Relaxed point defects in LaYNi3 (Cmc21)

Each is one defect in a periodic cell, named by the atoms that it adds and removes. Nearby atoms may have rearranged, and its site needn't be the most stable one. Unless it was free, the lattice is the bulk crystal's, which may come from another functional.

One interstitial H atom (HLa2Ni6Y2), relaxed in r2SCAN with the lattice free:
11
Lattice="5.0671 0 0 -2.5336 -4.6843 0.0208 -5.0671 0.0346 -7.7175" pbc="T T T"
Ni -5.058 -2.301 -7.694
Y -2.525 -0.867 -6.943
Ni -3.801 -3.172 -5.805
Ni -1.249 -3.172 -5.805
H -2.525 -0.837 -4.632
La 0.009 -0.814 -4.583
Ni -2.525 -2.289 -3.842
Y 0.009 -3.764 -3.152
Ni -1.274 -1.473 -1.848
Ni 1.292 -1.473 -1.848
La -2.525 -3.835 -0.802
